Relaxed structures: Pnma PdSi(011) on F-43m ZnS(100)

3 cells of PdSi(011) on 8 of ZnS(100), with [100] along [001]; the film is strained by +1.8% and −4.1% in the plane and +1.3% along its normal. The learned potential PET-MAD placed the film on the substrate, for up to three pairs of terminations. DFT then relaxed up to 6 Å on each side of the interface, with the rest of the substrate held and the rest of the film rigid, and the same atoms of each slab alone.

The interface (48 Pd, 56 S, 48 Si and 56 Zn atoms), relaxed in r2SCAN+rVV10:
208
Lattice="3.7975 3.7975 0 -15.19 15.19 0 0 0 43.2" pbc="T T F"
Zn 1.893 1.901 7.005
Zn -1.904 5.698 7.005
Zn -5.702 9.496 7.005
Zn -9.499 13.293 7.005
S -0.215 1.901 7.205
S -4.012 5.699 7.205
S 0.205 5.699 7.201
S -7.809 9.496 7.205
S -3.593 9.496 7.201
S -11.607 13.293 7.205
S -7.39 13.294 7.201
S -11.188 17.091 7.201
Zn -0.002 0.001 8.592
Zn -3.799 3.799 8.592
Zn -0.002 3.801 8.591
Zn -7.597 7.596 8.592
Zn -3.8 7.598 8.591
Zn -11.394 11.394 8.592
Zn -7.597 11.396 8.591
Zn -11.395 15.193 8.591
S -1.901 3.815 9.944
S 1.896 3.783 9.942
S -5.698 7.613 9.944
S -1.901 7.58 9.942
S -9.496 11.41 9.944
S -5.699 11.378 9.942
S -13.293 15.208 9.944
S -9.496 15.175 9.942
Zn -1.898 1.899 11.282
Zn 1.899 1.901 11.303
Zn -5.696 5.696 11.282
Zn -1.898 5.698 11.303
Zn -9.493 9.494 11.282
Zn -5.696 9.496 11.303
Zn -13.291 13.291 11.282
Zn -9.493 13.293 11.303
S 0 1.899 12.626
S -3.798 5.696 12.626
S 0 5.696 12.626
S -7.595 9.494 12.626
S -3.798 9.494 12.626
S -11.393 13.291 12.626
S -7.595 13.291 12.626
S -11.393 17.089 12.626
Zn 0 0 13.968
Zn -3.798 3.798 13.968
Zn 0 3.798 13.968
Zn -7.595 7.595 13.968
Zn -3.798 7.595 13.968
Zn -11.393 11.393 13.968
Zn -7.595 11.393 13.968
Zn -11.393 15.19 13.968
S -1.899 3.797 15.311
S 1.899 3.797 15.311
S -5.696 7.595 15.311
S -1.899 7.595 15.311
S -9.494 11.393 15.311
S -5.696 11.393 15.311
S -13.291 15.19 15.311
S -9.494 15.19 15.311
Zn -1.899 1.899 16.653
Zn 1.899 1.899 16.653
Zn -5.696 5.696 16.653
Zn -1.899 5.696 16.653
Zn -9.494 9.494 16.653
Zn -5.696 9.494 16.653
Zn -13.291 13.291 16.653
Zn -9.494 13.291 16.653
S 0 1.899 17.996
S -3.798 5.696 17.996
S 0 5.696 17.996
S -7.595 9.494 17.996
S -3.798 9.494 17.996
S -11.393 13.291 17.996
S -7.595 13.291 17.996
S -11.393 17.089 17.996
Zn 0.038 3.793 19.313
Zn -3.833 7.598 19.336
Zn -0.029 7.585 19.316
Zn -11.387 11.399 19.319
Zn -7.537 11.396 19.342
Zn -15.177 15.192 19.34
Zn -11.437 15.193 19.308
Zn -7.587 7.594 19.395
S -1.897 3.755 20.56
S 1.912 3.821 20.648
S -9.461 11.418 20.629
S -9.521 15.168 20.59
S -1.938 7.589 20.658
S -13.283 15.181 20.685
S -5.671 7.592 20.812
S -5.687 11.411 20.81
Zn -1.789 5.595 21.881
Zn -9.541 17.022 21.949
Zn -1.9 1.935 22.015
Zn 1.833 1.941 21.98
Zn -9.517 13.316 21.963
Zn -5.567 5.603 22.073
Zn -9.553 9.623 22.062
Zn -5.705 9.5 22.172
S -0.04 5.855 23.225
S -0.008 1.871 23.324
S -11.414 13.162 23.262
S -7.696 13.646 23.344
S -11.402 17.056 23.321
S -3.626 5.376 23.404
S -3.655 9.457 23.475
S -7.685 9.681 23.486
Zn 0.288 3.877 24.349
Zn -3.488 7.379 24.474
Zn -7.598 11.744 24.612
Zn -11.893 15.101 24.567
Si -11.605 11.67 25.031
Si -14.088 14.22 25.176
Si -3.679 4.236 25.509
Si 2.183 4.755 25.595
Si -8.65 9.242 25.589
Si -2.991 10.026 25.608
Pd -9.553 11.427 26.316
Pd -10.026 15.858 26.259
Pd 0.658 1.292 26.398
Pd -0.077 5.755 26.404
Pd -1.507 3.326 26.518
Pd -4.566 6.424 26.521
Pd -5.14 10.828 26.463
Pd -2.091 7.824 26.581
Pd -6.574 8.41 26.714
Pd -7.086 12.835 26.805
Pd -11.509 13.48 26.806
Pd -12.121 17.937 26.779
Si -2.317 5.527 27.288
Si -9.229 13.739 27.293
Si -12.328 15.644 27.333
Si 0.772 3.527 27.363
Si -4.268 8.671 27.358
Si -7.422 10.587 27.389
Si 1.115 5.947 28.467
Si -9.73 10.348 28.54
Si -14.751 15.393 28.514
Si -9.021 16.064 28.49
Si -4.677 5.228 28.595
Si -3.978 11.058 28.576
Pd -0.432 2.419 29.319
Pd -1.121 6.76 29.288
Pd -5.49 7.448 29.312
Pd -10.54 12.525 29.339
Pd -11.225 16.911 29.348
Pd -6.157 11.837 29.352
Pd 1.935 3.842 29.631
Pd -2.543 4.399 29.577
Pd -3.144 8.884 29.619
Pd -12.648 14.544 29.624
Pd -7.604 9.492 29.677
Pd -8.18 13.959 29.652
Si -0.262 4.662 30.416
Si -3.35 6.602 30.433
Si -5.332 9.698 30.448
Si -8.432 11.696 30.442
Si -10.375 14.793 30.412
Si -13.493 16.744 30.413
Si -0.761 1.377 31.537
Si -5.824 6.441 31.537
Si -0.087 7.116 31.538
Si -10.887 11.504 31.537
Si -5.15 12.18 31.538
Si -10.214 17.243 31.538
Pd 2.789 2.899 32.31
Pd -1.606 3.564 32.306
Pd -2.274 7.962 32.31
Pd -6.67 8.627 32.306
Pd -7.337 13.025 32.31
Pd -11.733 13.691 32.306
Pd 0.768 5.006 32.647
Pd -3.714 5.587 32.647
Pd -4.296 10.069 32.647
Pd -8.777 10.651 32.647
Pd -9.359 15.133 32.647
Pd -13.841 15.714 32.647
Si 0.52 2.738 33.434
Si -1.447 5.835 33.431
Si -4.543 7.801 33.434
Si -6.51 10.899 33.431
Si -9.606 12.865 33.434
Si -11.574 15.962 33.431
Si -1.906 2.501 34.588
Si -6.97 7.565 34.588
Si -1.207 8.264 34.591
Si -12.033 12.628 34.588
Si -6.27 13.327 34.591
Si -11.333 18.39 34.591
Pd 1.641 4.006 35.261
Pd -2.711 4.713 35.257
Pd -3.422 9.069 35.261
Pd -7.775 9.777 35.257
Pd -8.486 14.133 35.261
Pd -12.838 14.84 35.257
Pd 0.28 1.638 35.538
Pd -0.346 6.076 35.532
Pd -4.783 6.701 35.538
Pd -5.409 11.139 35.532
Pd -9.846 11.764 35.538
Pd -10.472 16.202 35.532
Si -0.626 3.794 36.286
Si -2.502 6.981 36.29
Si -5.69 8.858 36.286
Si -7.565 12.045 36.29
Si -10.753 13.921 36.286
Si -12.629 17.108 36.29

The strained slab of Pnma PdSi(011) alone (48 Pd and 48 Si atoms), relaxed in r2SCAN+rVV10:
96
Lattice="3.7975 3.7975 0 -15.19 15.19 0 0 0 24" pbc="T T F"
Si -3.558 4.229 6.599
Si 2.123 4.847 6.599
Si -8.621 9.292 6.599
Si -2.94 9.91 6.599
Si -13.685 14.356 6.599
Si -8.004 14.973 6.599
Pd 0.607 1.321 7.436
Pd -0.033 5.745 7.436
Pd -4.456 6.385 7.436
Pd -5.096 10.808 7.436
Pd -9.52 11.448 7.436
Pd -10.16 15.871 7.436
Pd -1.455 3.296 7.676
Pd -2.007 7.807 7.676
Pd -6.518 8.359 7.676
Pd -7.071 12.87 7.676
Pd -11.582 13.422 7.676
Pd -12.134 17.933 7.676
Si 0.837 3.56 8.345
Si -2.271 5.515 8.345
Si -4.226 8.623 8.345
Si -7.335 10.578 8.345
Si -9.29 13.686 8.345
Si -12.398 15.641 8.345
Si -4.665 5.225 9.513
Si 1.127 5.954 9.513
Si -9.729 10.288 9.513
Si -3.937 11.017 9.513
Si -14.792 15.351 9.513
Si -9 16.08 9.513
Pd -0.407 2.381 10.323
Pd -1.092 6.759 10.324
Pd -5.47 7.444 10.323
Pd -6.156 11.822 10.324
Pd -10.534 12.507 10.323
Pd -11.219 16.885 10.324
Pd 1.937 3.826 10.647
Pd -2.538 4.415 10.646
Pd -3.126 8.889 10.647
Pd -7.601 9.478 10.646
Pd -8.19 13.953 10.647
Pd -12.665 14.542 10.646
Si -0.258 4.643 11.431
Si -3.355 6.61 11.431
Si -5.322 9.707 11.431
Si -8.418 11.674 11.431
Si -10.385 14.77 11.431
Si -13.481 16.737 11.431
Si -0.757 1.37 12.542
Si -5.82 6.433 12.542
Si -0.083 7.109 12.543
Si -10.883 11.496 12.542
Si -5.146 12.172 12.543
Si -10.21 17.235 12.543
Pd 2.793 2.891 13.316
Pd -1.602 3.556 13.311
Pd -2.27 7.954 13.316
Pd -6.666 8.62 13.311
Pd -7.333 13.018 13.316
Pd -11.729 13.683 13.311
Pd 0.772 4.998 13.652
Pd -3.71 5.58 13.652
Pd -4.292 10.062 13.652
Pd -8.774 10.643 13.652
Pd -9.355 15.125 13.652
Pd -13.837 15.707 13.652
Si 0.524 2.73 14.439
Si -1.443 5.828 14.436
Si -4.539 7.794 14.439
Si -6.506 10.891 14.436
Si -9.603 12.857 14.439
Si -11.57 15.954 14.436
Si -1.903 2.494 15.594
Si -6.966 7.557 15.594
Si -1.203 8.256 15.597
Si -12.029 12.62 15.594
Si -6.266 13.319 15.597
Si -11.329 18.383 15.597
Pd 1.645 3.998 16.266
Pd -2.708 4.706 16.262
Pd -3.418 9.062 16.266
Pd -7.771 9.769 16.262
Pd -8.482 14.125 16.266
Pd -12.834 14.832 16.262
Pd 0.284 1.63 16.543
Pd -0.342 6.068 16.537
Pd -4.779 6.694 16.543
Pd -5.405 11.131 16.537
Pd -9.842 11.757 16.543
Pd -10.468 16.195 16.537
Si -0.623 3.787 17.292
Si -2.498 6.974 17.295
Si -5.686 8.85 17.292
Si -7.561 12.037 17.295
Si -10.749 13.914 17.292
Si -12.625 17.1 17.295

The interface (48 Pd, 56 S, 48 Si and 56 Zn atoms), relaxed in r2SCAN+rVV10:
208
Lattice="3.7975 3.7975 0 -15.19 15.19 0 0 0 44.8" pbc="T T F"
S -0.005 1.899 7.146
S -3.802 5.696 7.146
S -7.6 9.494 7.146
S -11.397 13.291 7.146
Zn -0.004 0.452 8.755
Zn -0.002 3.349 8.753
Zn -3.801 4.25 8.755
Zn -3.8 7.146 8.753
Zn -7.599 8.047 8.755
Zn -7.597 10.944 8.753
Zn -11.396 11.845 8.755
Zn -11.395 14.741 8.753
S -1.902 3.8 10.017
S 1.893 3.801 10.018
S -5.699 7.598 10.017
S -1.905 7.598 10.018
S -9.496 11.396 10.017
S -5.702 11.396 10.018
S -13.294 15.193 10.017
S -9.5 15.193 10.018
Zn -1.876 5.699 11.371
Zn 1.87 5.699 11.373
Zn -5.673 9.497 11.371
Zn -1.927 9.497 11.373
Zn -9.471 13.294 11.371
Zn -5.725 13.294 11.373
Zn -13.268 17.092 11.371
Zn -9.522 17.092 11.373
S -0.003 1.899 12.699
S -3.8 5.696 12.699
S -0.003 5.697 12.728
S -7.598 9.494 12.699
S -3.8 9.494 12.728
S -11.395 13.291 12.699
S -7.598 13.292 12.728
S -11.395 17.089 12.728
Zn 0 0 14.054
Zn -3.798 3.798 14.054
Zn 0 3.798 14.054
Zn -7.595 7.595 14.054
Zn -3.798 7.595 14.054
Zn -11.393 11.393 14.054
Zn -7.595 11.393 14.054
Zn -11.393 15.19 14.054
S -1.899 3.797 15.396
S 1.899 3.797 15.396
S -5.696 7.595 15.396
S -1.899 7.595 15.396
S -9.494 11.393 15.396
S -5.696 11.393 15.396
S -13.291 15.19 15.396
S -9.494 15.19 15.396
Zn -1.899 1.899 16.739
Zn 1.899 1.899 16.739
Zn -5.696 5.696 16.739
Zn -1.899 5.696 16.739
Zn -9.494 9.494 16.739
Zn -5.696 9.494 16.739
Zn -13.291 13.291 16.739
Zn -9.494 13.291 16.739
S 0 1.899 18.082
S -3.798 5.696 18.082
S 0 5.696 18.082
S -7.595 9.494 18.082
S -3.798 9.494 18.082
S -11.393 13.291 18.082
S -7.595 13.291 18.082
S -11.393 17.089 18.082
Zn 0 0 19.424
Zn -3.798 3.798 19.424
Zn 0 3.798 19.424
Zn -7.595 7.595 19.424
Zn -3.798 7.595 19.424
Zn -11.393 11.393 19.424
Zn -7.595 11.393 19.424
Zn -11.393 15.19 19.424
S 1.906 3.825 20.719
S -1.906 3.93 20.71
S -5.705 7.436 20.732
S -13.277 15.151 20.749
S -1.907 7.585 20.814
S -5.702 11.346 20.767
S -9.504 11.455 20.77
S -9.49 15.209 20.826
Zn -1.879 2.015 21.917
Zn -5.731 9.332 21.979
Zn -9.525 9.529 22.028
Zn -13.257 17.07 22.003
Zn -1.946 5.715 22.214
Zn -1.93 9.436 22.247
Zn -13.272 13.317 22.195
Zn -9.5 13.316 22.205
S -0.005 2.013 23.242
S 0.118 5.756 23.33
S -7.608 9.389 23.316
S -3.951 9.256 23.446
S -11.454 17.217 23.433
S -7.535 13.277 23.477
S -3.822 5.652 23.642
S -11.393 13.376 23.625
Zn -4.396 11.283 24.54
Zn 0.532 3.825 24.59
Zn 3.303 4.011 24.65
Zn -7.113 11.265 24.68
Zn 0.106 7.471 24.917
Zn -11.207 11.41 24.862
Zn -11.604 15.372 24.881
Zn -3.837 7.532 25.139
S -6.19 7.241 25.693
S -1.458 4.095 25.796
S -9.075 11.077 25.831
S -13.739 15.742 25.836
Si -0.973 6.138 26.75
Si 2.125 4.198 26.89
Si -5.811 11.306 26.912
Si -2.719 9.385 27.043
Si -10.896 16.193 27.034
Si -8.021 14.496 27.078
Pd -2.406 2.66 27.742
Pd -3.01 7.132 27.651
Pd -8.114 12.195 27.789
Pd -13.214 17.152 27.815
Pd -7.37 7.809 27.915
Pd -9.508 9.75 27.94
Pd -12.521 12.825 28.038
Pd -14.611 14.713 27.976
Pd -4.458 4.753 28.115
Pd -4.959 9.245 28.14
Pd 0.005 4.09 28.158
Pd -10.113 14.22 28.318
Si -0.294 1.758 28.749
Si -7.197 10.07 28.74
Si -2.182 5.042 28.812
Si -5.211 6.928 28.871
Si -10.361 11.902 28.87
Si -12.326 15.096 28.869
Si 1.081 5.43 29.9
Si -1.957 7.436 29.903
Si -6.992 12.534 29.876
Si -12.105 17.58 29.893
Si -3.916 10.528 29.995
Si -9.023 15.528 30.099
Pd -3.498 3.842 30.744
Pd 0.875 3.166 30.789
Pd -4.15 8.234 30.772
Pd -8.558 8.939 30.772
Pd -9.223 13.244 30.83
Pd -13.648 13.977 30.763
Pd -6.19 10.367 31.03
Pd -0.583 0.818 31.061
Pd -1.154 5.3 31.085
Pd -5.6 5.884 31.115
Pd -10.678 10.922 31.136
Pd -11.297 15.421 31.131
Si -1.388 3.015 31.87
Si -3.329 6.106 31.883
Si -6.426 8.095 31.872
Si -8.373 11.163 31.887
Si -11.504 13.139 31.898
Si -13.497 16.246 31.876
Si 1.895 3.515 32.994
Si -0.045 6.637 32.993
Si -3.168 8.578 32.994
Si -5.108 11.7 32.993
Si -8.232 13.641 32.994
Si -10.171 16.764 32.993
Pd -0.292 4.361 33.767
Pd -4.688 5.026 33.762
Pd -5.355 9.424 33.767
Pd -9.751 10.089 33.762
Pd -10.419 14.487 33.767
Pd -14.814 15.152 33.762
Pd -1.732 1.986 34.103
Pd -2.314 6.468 34.103
Pd -6.796 7.049 34.103
Pd -7.377 11.531 34.103
Pd -11.859 12.113 34.103
Pd -12.44 16.595 34.103
Si 0.535 2.234 34.886
Si -2.561 4.2 34.89
Si -4.528 7.297 34.886
Si -7.625 9.263 34.89
Si -9.592 12.361 34.886
Si -12.688 14.326 34.89
Si 0.775 4.662 36.047
Si -1.19 7.761 36.044
Si -4.288 9.726 36.047
Si -6.254 12.824 36.044
Si -9.351 14.789 36.047
Si -11.317 17.887 36.044
Pd -0.73 1.112 36.713
Pd -1.44 5.468 36.717
Pd -5.793 6.175 36.713
Pd -6.504 10.531 36.717
Pd -10.856 11.239 36.713
Pd -11.567 15.594 36.717
Pd 1.636 2.474 36.988
Pd -2.801 3.1 36.994
Pd -3.427 7.537 36.988
Pd -7.864 8.163 36.994
Pd -8.49 12.601 36.988
Pd -12.928 13.226 36.994
Si -0.52 3.38 37.746
Si -3.708 5.256 37.742
Si -5.583 8.443 37.746
Si -8.771 10.32 37.742
Si -10.647 13.506 37.746
Si -13.835 15.383 37.742
